Relaxed structures from a DFT study of P on Mo's site at the 1/2⟨111⟩ screw dislocation in Mo (Im-3m)

They can include metastable forms and reference structures, such as a clean host or a free molecule. Learned potentials proposed many of the starting structures, and made any amorphous part.

The defect in the dipole's cell (Mo692P), relaxed in PBEsol with the first 510 atoms held:
693
Lattice="26.8772 -24.396 1.3538 26.8772 24.396 -1.3538 0 0 8.1315" pbc="T T T"
Mo 27.551 21.079 -1.038
Mo 37.763 12.198 -0.619
Mo 14.741 12.197 -0.55
Mo 18.612 9.994 -0.378
Mo 33.944 9.976 -0.445
Mo 18.611 14.401 -0.379
Mo 33.944 14.419 -0.445
Mo 18.619 5.584 -0.28
Mo 22.465 7.778 -0.258
Mo 30.125 7.75 -0.296
Mo 26.304 9.98 -0.275
Mo 22.466 12.197 -0.3
Mo 30.128 12.197 -0.337
Mo 26.304 14.414 -0.275
Mo 22.464 16.616 -0.258
Mo 30.125 16.645 -0.294
Mo 30.104 3.303 -0.164
Mo 26.291 5.543 -0.197
Mo 26.291 18.851 -0.195
Mo 30.104 21.093 -0.162
Mo 18.591 1.157 -0.052
Mo 9.552 3.385 -0.087
Mo 22.445 3.35 -0.132
Mo 44.13 5.527 -0.096
Mo 26.25 1.105 -0.048
Mo 26.25 23.29 -0.046
Mo 40.315 3.336 0.076
Mo 9.573 7.785 0.066
Mo 33.864 -3.379 0.217
Mo 18.54 -3.298 0.217
Mo 37.721 -1.165 0.218
Mo 14.756 -1.093 0.219
Mo 40.31 7.77 0.152
Mo 46.767 -3.369 0.291
Mo 13.46 5.582 0.335
Mo 13.452 9.99 0.295
Mo 36.489 9.981 0.348
Mo 36.489 14.414 0.348
Mo 42.921 -1.168 0.367
Mo 4.481 -1.073 0.375
Mo 50.574 -1.123 0.409
Mo 36.49 5.544 0.408
Mo 14.707 -5.544 0.492
Mo 46.715 1.072 0.525
Mo 8.275 1.167 0.533
Mo 17.328 7.789 0.514
Mo 32.672 7.75 0.537
Mo 17.321 12.197 0.467
Mo 32.672 12.197 0.495
Mo 32.671 16.646 0.538
Mo 37.745 -9.991 0.606
Mo 37.737 -5.582 0.565
Mo 21.183 9.991 0.593
Mo 28.854 9.975 0.601
Mo 25.027 12.197 0.622
Mo 21.183 14.403 0.593
Mo 28.854 14.42 0.602
Mo 10.887 -7.77 0.749
Mo 36.44 1.092 0.681
Mo 13.476 1.164 0.683
Mo 32.656 3.297 0.683
Mo 17.332 3.379 0.684
Mo 28.844 5.531 0.683
Mo 21.181 5.573 0.682
Mo 25.023 7.767 0.661
Mo 25.022 16.627 0.661
Mo 21.18 18.821 0.681
Mo 28.843 18.864 0.685
Mo 41.624 -7.786 0.834
Mo 10.882 -3.336 0.824
Mo 28.804 1.088 0.845
Mo 24.998 3.333 0.777
Mo 42.866 3.307 0.773
Mo 8.274 5.585 0.841
Mo 24.997 21.062 0.779
Mo 24.946 -1.106 0.948
Mo 21.143 1.14 0.86
Mo 42.856 7.758 0.922
Mo 7.066 -5.528 0.996
Mo 41.644 -3.385 0.987
Mo 32.605 -1.158 0.952
Mo 17.288 -1.068 1.019
Mo 45.495 -5.585 1.072
Mo 39.037 1.108 1.125
Mo 12.16 3.405 1.129
Mo 39.036 5.555 1.128
Mo 12.16 7.783 1.13
Mo 39.037 9.986 1.128
Mo 49.321 -3.351 1.222
Mo 7.031 -1.067 1.238
Mo 17.254 -5.528 1.26
Mo 36.428 -3.385 1.264
Mo 45.468 -1.158 1.301
Mo 35.217 7.758 1.334
Mo 16.033 9.992 1.327
Mo 35.216 12.198 1.302
Mo 16.033 14.403 1.326
Mo 35.217 16.638 1.335
Mo 36.449 -7.785 1.418
Mo 13.438 -3.337 1.432
Mo 3.176 1.141 1.397
Mo 49.269 1.088 1.41
Mo 16.046 5.584 1.418
Mo 31.4 9.973 1.448
Mo 31.4 14.422 1.449
Mo 13.434 -12.198 1.52
Mo 13.433 -7.771 1.506
Mo 35.207 3.307 1.482
Mo 31.394 5.524 1.536
Mo 19.9 7.787 1.502
Mo 23.747 9.985 1.53
Mo 19.897 12.197 1.456
Mo 27.58 12.197 1.513
Mo 23.747 14.409 1.53
Mo 19.899 16.607 1.502
Mo 31.394 18.871 1.538
Mo 40.328 -9.991 1.648
Mo 41.633 1.091 1.572
Mo 10.846 1.166 1.581
Mo 45.417 3.297 1.571
Mo 6.988 3.379 1.576
Mo 19.891 3.368 1.649
Mo 23.737 5.558 1.61
Mo 27.576 7.757 1.552
Mo 27.576 16.637 1.553
Mo 23.736 18.836 1.611
Mo 40.336 -5.583 1.687
Mo 31.358 1.073 1.729
Mo 16.045 1.166 1.726
Mo 27.551 3.316 1.671
Mo 27.551 21.079 1.672
Mo 27.5 -23.273 1.845
Mo 9.613 -5.544 1.763
Mo 27.5 -1.123 1.845
Mo 23.697 1.122 1.766
Mo 41.583 5.543 1.848
Mo 44.204 -7.79 1.866
Mo 35.151 -1.167 1.885
Mo 19.838 -1.074 1.882
Mo 10.861 5.582 1.923
Mo 41.585 9.981 1.909
Mo 44.208 -3.379 2.035
Mo 5.78 -3.297 2.04
Mo 40.35 -1.167 2.029
Mo 9.564 -1.092 2.039
Mo 15.989 -3.308 2.129
Mo 37.763 7.77 2.105
Mo 37.763 12.198 2.091
Mo 35.15 -5.585 2.193
Mo 1.927 -1.089 2.201
Mo 48.02 -1.142 2.214
Mo 37.759 3.336 2.178
Mo 14.747 7.785 2.193
Mo 14.741 12.197 2.161
Mo 15.98 -7.759 2.277
Mo 51.823 1.105 2.303
Mo 5.729 1.157 2.31
Mo 14.768 3.384 2.347
Mo 18.612 9.994 2.332
Mo 33.944 9.976 2.265
Mo 18.611 14.401 2.332
Mo 33.944 14.419 2.266
Mo 44.165 1.067 2.373
Mo 33.943 5.527 2.351
Mo 18.619 5.584 2.431
Mo 30.125 7.75 2.415
Mo 26.304 9.98 2.436
Mo 22.466 12.197 2.411
Mo 30.128 12.197 2.373
Mo 26.304 14.414 2.436
Mo 30.125 16.645 2.417
Mo 39.037 -12.198 2.483
Mo 12.16 -9.986 2.483
Mo 39.036 -7.784 2.481
Mo 12.16 -5.555 2.483
Mo 39.037 -3.406 2.482
Mo 12.159 -1.109 2.486
Mo 30.104 3.303 2.546
Mo 26.291 5.543 2.514
Mo 22.465 7.778 2.452
Mo 22.464 16.616 2.452
Mo 26.291 18.851 2.515
Mo 30.104 21.093 2.549
Mo 33.908 1.067 2.592
Mo 9.552 3.385 2.624
Mo 22.445 3.35 2.579
Mo 44.13 5.527 2.615
Mo 26.25 1.105 2.663
Mo 18.591 1.157 2.659
Mo 26.25 23.29 2.665
Mo 42.922 -5.586 2.769
Mo 8.331 -3.307 2.838
Mo 22.392 -1.089 2.766
Mo 30.053 -1.141 2.751
Mo 40.315 3.336 2.786
Mo 9.573 7.785 2.777
Mo 33.864 -3.379 2.928
Mo 18.54 -3.298 2.928
Mo 37.721 -1.165 2.929
Mo 14.756 -1.093 2.93
Mo 40.31 7.77 2.862
Mo 46.767 -3.369 3.001
Mo 13.46 5.582 3.046
Mo 13.452 9.99 3.005
Mo 42.921 -1.168 3.078
Mo 4.481 -1.073 3.086
Mo 50.574 -1.123 3.12
Mo 36.49 5.544 3.118
Mo 36.489 9.981 3.058
Mo 36.489 14.414 3.059
Mo 14.707 -5.544 3.203
Mo 46.715 1.072 3.236
Mo 8.275 1.167 3.243
Mo 17.328 7.789 3.224
Mo 32.672 7.75 3.247
Mo 17.321 12.197 3.178
Mo 32.672 12.197 3.205
Mo 32.671 16.646 3.249
Mo 37.745 -14.406 3.317
Mo 14.708 -9.982 3.263
Mo 37.745 -9.991 3.316
Mo 37.737 -5.582 3.276
Mo 21.183 9.991 3.303
Mo 28.854 9.975 3.312
Mo 25.027 12.197 3.332
Mo 21.183 14.403 3.303
Mo 28.854 14.42 3.313
Mo 36.441 1.092 3.392
Mo 13.476 1.164 3.394
Mo 32.656 3.297 3.394
Mo 17.332 3.379 3.394
Mo 28.844 5.531 3.393
Mo 21.181 5.573 3.393
Mo 25.023 7.767 3.371
Mo 25.022 16.627 3.372
Mo 21.18 18.821 3.392
Mo 28.844 18.864 3.396
Mo 10.887 -7.77 3.459
Mo 41.624 -7.786 3.545
Mo 10.882 -3.336 3.535
Mo 24.998 3.333 3.488
Mo 42.866 3.307 3.483
Mo 24.997 21.062 3.489
Mo 21.143 1.14 3.571
Mo 28.804 1.088 3.556
Mo 8.274 5.585 3.552
Mo 42.856 7.758 3.633
Mo 7.066 -5.528 3.707
Mo 41.644 -3.385 3.697
Mo 32.605 -1.158 3.663
Mo 17.288 -1.068 3.73
Mo 24.946 -1.106 3.658
Mo 45.495 -5.585 3.782
Mo 39.037 1.108 3.835
Mo 12.16 3.405 3.839
Mo 39.036 5.555 3.839
Mo 12.16 7.783 3.84
Mo 39.037 9.986 3.839
Mo 49.321 -3.351 3.932
Mo 7.031 -1.067 3.949
Mo 17.254 -5.528 3.97
Mo 36.429 -3.385 3.975
Mo 45.468 -1.158 4.011
Mo 35.217 7.758 4.045
Mo 16.033 9.992 4.037
Mo 35.216 12.198 4.013
Mo 16.033 14.403 4.036
Mo 35.217 16.638 4.045
Mo 36.449 -7.785 4.129
Mo 13.438 -3.337 4.143
Mo 3.176 1.141 4.108
Mo 49.269 1.088 4.12
Mo 16.046 5.584 4.129
Mo 13.434 -12.198 4.23
Mo 13.433 -7.771 4.217
Mo 35.207 3.307 4.193
Mo 31.394 5.524 4.246
Mo 19.9 7.787 4.213
Mo 23.747 9.985 4.24
Mo 31.4 9.973 4.158
Mo 19.897 12.197 4.166
Mo 27.58 12.197 4.223
Mo 23.747 14.409 4.24
Mo 31.4 14.422 4.159
Mo 19.899 16.607 4.212
Mo 31.394 18.871 4.248
Mo 41.633 1.091 4.283
Mo 10.846 1.166 4.292
Mo 45.417 3.297 4.281
Mo 6.988 3.379 4.286
Mo 23.737 5.558 4.321
Mo 27.576 7.757 4.262
Mo 27.576 16.637 4.264
Mo 23.736 18.836 4.321
Mo 40.328 -9.991 4.359
Mo 40.336 -5.583 4.398
Mo 31.358 1.073 4.439
Mo 16.045 1.166 4.437
Mo 27.551 3.316 4.381
Mo 19.891 3.368 4.359
Mo 27.551 21.079 4.383
Mo 9.613 -5.544 4.473
Mo 23.697 1.122 4.476
Mo 27.5 -23.273 4.556
Mo 44.204 -7.79 4.576
Mo 35.151 -1.167 4.596
Mo 19.838 -1.074 4.593
Mo 27.5 -1.123 4.556
Mo 41.583 5.543 4.558
Mo 10.861 5.582 4.634
Mo 41.585 9.981 4.619
Mo 44.209 -3.379 4.746
Mo 40.351 -1.167 4.739
Mo 9.564 -1.092 4.749
Mo 5.78 -3.298 4.751
Mo 15.989 -3.308 4.839
Mo 37.763 7.77 4.815
Mo 37.763 12.198 4.802
Mo 35.15 -5.585 4.903
Mo 1.927 -1.089 4.911
Mo 48.02 -1.142 4.924
Mo 37.759 3.336 4.889
Mo 14.747 7.785 4.903
Mo 14.741 12.197 4.871
Mo 15.98 -7.759 4.987
Mo 51.823 1.105 5.013
Mo 5.729 1.157 5.021
Mo 18.612 9.994 5.043
Mo 33.944 9.976 4.976
Mo 18.611 14.401 5.042
Mo 33.944 14.419 4.976
Mo 44.165 1.067 5.083
Mo 14.768 3.384 5.058
Mo 33.943 5.527 5.062
Mo 18.619 5.584 5.141
Mo 30.125 7.75 5.125
Mo 26.304 9.98 5.146
Mo 22.466 12.197 5.121
Mo 30.128 12.197 5.084
Mo 26.304 14.414 5.146
Mo 30.125 16.645 5.127
Mo 39.037 -12.198 5.193
Mo 12.16 -9.986 5.193
Mo 39.036 -7.784 5.192
Mo 12.16 -5.555 5.193
Mo 39.037 -3.406 5.193
Mo 12.159 -1.109 5.196
Mo 26.291 5.543 5.224
Mo 22.465 7.778 5.163
Mo 22.464 16.616 5.163
Mo 26.291 18.851 5.226
Mo 33.908 1.067 5.302
Mo 30.104 3.303 5.257
Mo 9.552 3.385 5.334
Mo 22.445 3.35 5.289
Mo 44.13 5.527 5.325
Mo 30.104 21.093 5.259
Mo 26.25 1.105 5.373
Mo 18.591 1.157 5.369
Mo 26.25 23.29 5.375
Mo 42.922 -5.586 5.48
Mo 8.331 -3.307 5.549
Mo 22.392 -1.089 5.476
Mo 30.053 -1.141 5.462
Mo 40.315 3.336 5.497
Mo 9.573 7.785 5.487
Mo 33.864 -3.379 5.638
Mo 18.54 -3.298 5.638
Mo 37.721 -1.164 5.639
Mo 14.756 -1.093 5.64
Mo 40.31 7.77 5.573
Mo 46.767 -3.369 5.712
Mo 13.452 9.99 5.716
Mo 42.921 -1.168 5.788
Mo 4.481 -1.073 5.796
Mo 50.574 -1.123 5.83
Mo 36.49 5.544 5.829
Mo 13.46 5.582 5.756
Mo 36.489 9.981 5.769
Mo 36.489 14.414 5.769
Mo 14.707 -5.544 5.913
Mo 46.715 1.072 5.946
Mo 17.328 7.789 5.935
Mo 17.321 12.197 5.888
Mo 32.672 12.197 5.916
Mo 37.745 -14.406 6.027
Mo 14.708 -9.982 5.973
Mo 37.745 -9.991 6.027
Mo 37.737 -5.582 5.986
Mo 8.275 1.167 5.954
Mo 32.672 7.75 5.958
Mo 21.183 9.991 6.014
Mo 28.854 9.975 6.022
Mo 25.027 12.197 6.043
Mo 21.183 14.403 6.014
Mo 28.854 14.42 6.024
Mo 32.671 16.646 5.96
Mo 36.44 1.092 6.102
Mo 13.476 1.164 6.105
Mo 32.656 3.297 6.104
Mo 17.332 3.379 6.105
Mo 28.844 5.531 6.104
Mo 21.181 5.573 6.103
Mo 25.023 7.767 6.082
Mo 25.022 16.627 6.083
Mo 21.18 18.821 6.103
Mo 28.844 18.864 6.107
Mo 10.887 -7.77 6.17
Mo 10.882 -3.336 6.245
Mo 24.998 3.333 6.198
Mo 42.866 3.307 6.194
Mo 24.997 21.062 6.2
Mo 41.624 -7.786 6.255
Mo 21.143 1.14 6.281
Mo 28.804 1.088 6.266
Mo 8.274 5.585 6.262
Mo 42.856 7.758 6.343
Mo 7.066 -5.528 6.417
Mo 41.644 -3.385 6.408
Mo 32.605 -1.158 6.374
Mo 17.288 -1.068 6.44
Mo 24.946 -1.106 6.369
Mo 45.495 -5.585 6.493
Mo 39.037 1.108 6.546
Mo 39.036 5.555 6.55
Mo 39.037 9.986 6.549
Mo 49.321 -3.351 6.643
Mo 12.16 3.405 6.55
Mo 12.16 7.783 6.551
Mo 17.254 -5.528 6.681
Mo 36.428 -3.385 6.685
Mo 45.468 -1.158 6.722
Mo 7.031 -1.067 6.659
Mo 16.033 9.992 6.748
Mo 35.216 12.198 6.724
Mo 16.033 14.403 6.747
Mo 36.449 -7.785 6.839
Mo 3.176 1.141 6.819
Mo 49.269 1.088 6.83
Mo 16.046 5.584 6.839
Mo 35.217 7.758 6.756
Mo 35.217 16.638 6.756
Mo 13.434 -12.198 6.941
Mo 13.433 -7.771 6.927
Mo 13.438 -3.337 6.854
Mo 35.207 3.307 6.903
Mo 19.9 7.787 6.924
Mo 31.4 9.973 6.869
Mo 19.897 12.197 6.877
Mo 27.58 12.197 6.934
Mo 31.4 14.422 6.87
Mo 19.899 16.607 6.923
Mo 41.633 1.091 6.994
Mo 10.846 1.166 7.003
Mo 45.417 3.297 6.992
Mo 6.988 3.379 6.997
Mo 31.394 5.524 6.957
Mo 23.737 5.558 7.032
Mo 27.576 7.757 6.973
Mo 23.747 9.985 6.951
Mo 23.747 14.409 6.951
Mo 27.576 16.637 6.974
Mo 23.736 18.836 7.032
Mo 31.394 18.871 6.959
Mo 40.328 -9.991 7.069
Mo 40.336 -5.583 7.108
Mo 31.358 1.073 7.149
Mo 16.045 1.166 7.148
Mo 27.551 3.316 7.092
Mo 19.891 3.368 7.07
Mo 9.613 -5.544 7.184
Mo 23.697 1.122 7.187
Mo 27.5 -23.273 7.266
Mo 44.204 -7.79 7.287
Mo 35.152 -1.167 7.306
Mo 19.838 -1.074 7.304
Mo 27.5 -1.123 7.266
Mo 41.583 5.543 7.269
Mo 10.861 5.582 7.345
Mo 41.585 9.981 7.329
Mo 40.351 -1.167 7.449
Mo 44.209 -3.379 7.457
Mo 5.78 -3.297 7.462
Mo 15.989 -3.308 7.55
Mo 9.564 -1.092 7.46
Mo 37.763 7.77 7.526
Mo 35.15 -5.585 7.614
Mo 1.927 -1.089 7.622
Mo 48.02 -1.142 7.634
Mo 37.759 3.336 7.599
Mo 14.747 7.785 7.614
Mo 15.98 -7.759 7.698
Mo 51.823 1.105 7.724
Mo 5.729 1.157 7.732
Mo 44.165 1.067 7.793
Mo 14.768 3.384 7.769
Mo 33.943 5.527 7.772
Mo 39.037 -12.198 7.903
Mo 12.16 -9.986 7.904
Mo 39.036 -7.784 7.902
Mo 12.16 -5.555 7.904
Mo 39.037 -3.406 7.904
Mo 12.159 -1.109 7.907
Mo 33.908 1.067 8.012
Mo 42.922 -5.586 8.191
Mo 22.392 -1.089 8.187
Mo 30.053 -1.141 8.172
Mo 8.33 -3.307 8.26
Mo 37.745 -14.406 8.737
Mo 14.708 -9.982 8.684
Mo 4.43 3.368 0.609
Mo 46.682 5.526 0.72
Mo 28.751 -3.353 1.032
Mo 24.906 -18.848 1.097
Mo 24.906 -5.548 1.098
Mo 21.093 -3.306 1.066
Mo 32.577 -18.81 1.182
Mo 21.074 -16.643 1.195
Mo 28.726 -16.606 1.159
Mo 24.895 -14.412 1.172
Mo 21.082 -12.198 1.237
Mo 28.721 -12.198 1.201
Mo 24.895 -9.984 1.172
Mo 21.074 -7.754 1.197
Mo 28.725 -7.79 1.159
Mo 32.576 -5.586 1.18
Mo 17.255 -14.419 1.344
Mo 32.581 -14.401 1.279
Mo 17.255 -9.978 1.345
Mo 32.581 -9.995 1.278
Mo 36.454 -12.198 1.451
Mo 23.646 -21.077 1.939
Mo 23.645 -3.319 1.941
Mo 27.459 -18.831 1.999
Mo 27.459 -5.565 2
Mo 31.306 -3.369 1.961
Mo 23.623 -16.634 2.06
Mo 31.293 -16.605 2.108
Mo 27.439 -14.39 2.083
Mo 23.642 -12.198 2.102
Mo 27.439 -10.005 2.083
Mo 23.623 -7.762 2.062
Mo 31.292 -7.791 2.108
Mo 19.804 -5.527 2.076
Mo 19.802 -14.42 2.161
Mo 31.295 -12.198 2.158
Mo 19.803 -9.976 2.162
Mo 35.162 -14.403 2.285
Mo 15.981 -12.199 2.308
Mo 35.162 -9.994 2.285
Mo 47.97 3.302 2.419
Mo 26.199 -21.06 2.832
Mo 26.198 -3.336 2.834
Mo 22.356 -18.858 2.929
Mo 30.012 -18.815 2.927
Mo 30.012 -5.581 2.927
Mo 22.356 -5.538 2.931
Mo 26.174 -16.619 2.95
Mo 22.351 -14.416 3.008
Mo 30.007 -14.401 3.018
P 26.174 -12.198 2.992
Mo 22.351 -9.98 3.009
Mo 30.007 -9.995 3.018
Mo 26.174 -7.777 2.951
Mo 18.527 -16.645 3.072
Mo 33.867 -16.605 3.098
Mo 18.533 -12.198 3.112
Mo 33.867 -12.198 3.145
Mo 18.527 -7.752 3.074
Mo 33.866 -7.791 3.097
Mo 4.428 3.37 3.319
Mo 46.681 5.526 3.43
Mo 28.753 -21.043 3.743
Mo 28.751 -3.353 3.742
Mo 24.906 -18.846 3.807
Mo 24.906 -5.55 3.809
Mo 21.092 -3.304 3.776
Mo 32.577 -18.81 3.892
Mo 21.076 -16.642 3.905
Mo 28.729 -16.612 3.866
Mo 24.905 -14.394 3.883
Mo 21.075 -12.198 3.945
Mo 28.712 -12.198 3.911
Mo 24.905 -10.002 3.883
Mo 21.076 -7.754 3.907
Mo 28.729 -7.784 3.866
Mo 32.576 -5.586 3.89
Mo 32.58 -14.4 3.99
Mo 32.58 -9.996 3.99
Mo 17.255 -14.419 4.055
Mo 17.255 -9.978 4.055
Mo 36.456 -12.198 4.161
Mo 23.646 -21.077 4.649
Mo 27.459 -18.833 4.71
Mo 27.458 -5.564 4.711
Mo 31.304 -3.371 4.672
Mo 23.645 -3.319 4.651
Mo 23.626 -16.626 4.769
Mo 31.294 -16.605 4.819
Mo 27.445 -14.401 4.792
Mo 23.62 -12.198 4.813
Mo 27.445 -9.995 4.792
Mo 23.626 -7.77 4.77
Mo 31.294 -7.791 4.818
Mo 19.804 -5.527 4.786
Mo 19.8 -14.422 4.871
Mo 31.288 -12.198 4.865
Mo 19.8 -9.975 4.873
Mo 35.161 -14.403 4.995
Mo 15.983 -12.198 5.018
Mo 35.161 -9.994 4.995
Mo 47.971 3.305 5.129
Mo 26.199 -21.059 5.543
Mo 26.198 -3.337 5.545
Mo 22.353 -18.864 5.639
Mo 30.013 -18.817 5.639
Mo 30.013 -5.579 5.638
Mo 22.353 -5.533 5.641
Mo 26.172 -16.622 5.659
Mo 22.347 -14.42 5.719
Mo 30.01 -14.401 5.728
Mo 26.169 -12.198 5.693
Mo 22.347 -9.976 5.72
Mo 30.01 -9.996 5.728
Mo 26.171 -7.774 5.66
Mo 18.528 -16.646 5.783
Mo 33.867 -16.605 5.81
Mo 18.531 -12.198 5.824
Mo 18.528 -7.752 5.785
Mo 33.866 -7.792 5.808
Mo 33.874 -12.198 5.857
Mo 4.428 3.371 6.031
Mo 46.68 5.525 6.142
Mo 28.752 -21.045 6.452
Mo 24.905 -18.843 6.516
Mo 24.905 -5.553 6.518
Mo 28.751 -3.351 6.452
Mo 21.094 -3.307 6.486
Mo 32.578 -18.811 6.601
Mo 21.079 -16.641 6.614
Mo 28.724 -16.603 6.574
Mo 24.896 -14.408 6.593
Mo 28.724 -12.198 6.62
Mo 24.896 -9.988 6.593
Mo 21.079 -7.755 6.616
Mo 28.723 -7.794 6.574
Mo 32.578 -5.585 6.599
Mo 32.577 -14.397 6.698
Mo 21.085 -12.198 6.652
Mo 32.577 -10 6.698
Mo 17.254 -14.42 6.764
Mo 17.254 -9.977 6.765
Mo 36.453 -12.198 6.871
Mo 23.646 -21.079 7.361
Mo 27.461 -18.827 7.423
Mo 27.461 -5.569 7.424
Mo 31.304 -3.372 7.383
Mo 23.646 -3.317 7.363
Mo 23.629 -16.624 7.485
Mo 31.289 -16.604 7.531
Mo 27.445 -14.403 7.505
Mo 23.624 -12.198 7.524
Mo 27.445 -9.993 7.505
Mo 23.628 -7.772 7.487
Mo 31.288 -7.792 7.531
Mo 19.802 -5.526 7.498
Mo 19.803 -14.418 7.584
Mo 31.283 -12.198 7.582
Mo 19.804 -9.979 7.585
Mo 35.163 -14.404 7.707
Mo 15.984 -12.198 7.729
Mo 35.163 -9.993 7.707
Mo 47.97 3.304 7.841
Mo 26.199 -21.059 8.252
Mo 22.355 -18.86 8.348
Mo 30.015 -18.821 8.348
Mo 30.015 -5.575 8.347
Mo 26.199 -3.337 8.254
Mo 26.176 -16.623 8.371
Mo 22.345 -14.416 8.431
Mo 30.007 -14.403 8.44
Mo 26.169 -12.198 8.421
Mo 22.346 -9.98 8.431
Mo 30.007 -9.993 8.44
Mo 26.175 -7.772 8.372
Mo 22.355 -5.537 8.351
Mo 18.527 -16.645 8.493
Mo 33.867 -16.605 8.519
Mo 18.526 -12.198 8.534
Mo 18.527 -7.752 8.495
Mo 33.866 -7.791 8.517
Mo 33.87 -12.198 8.565
Mo 28.752 -21.043 9.164
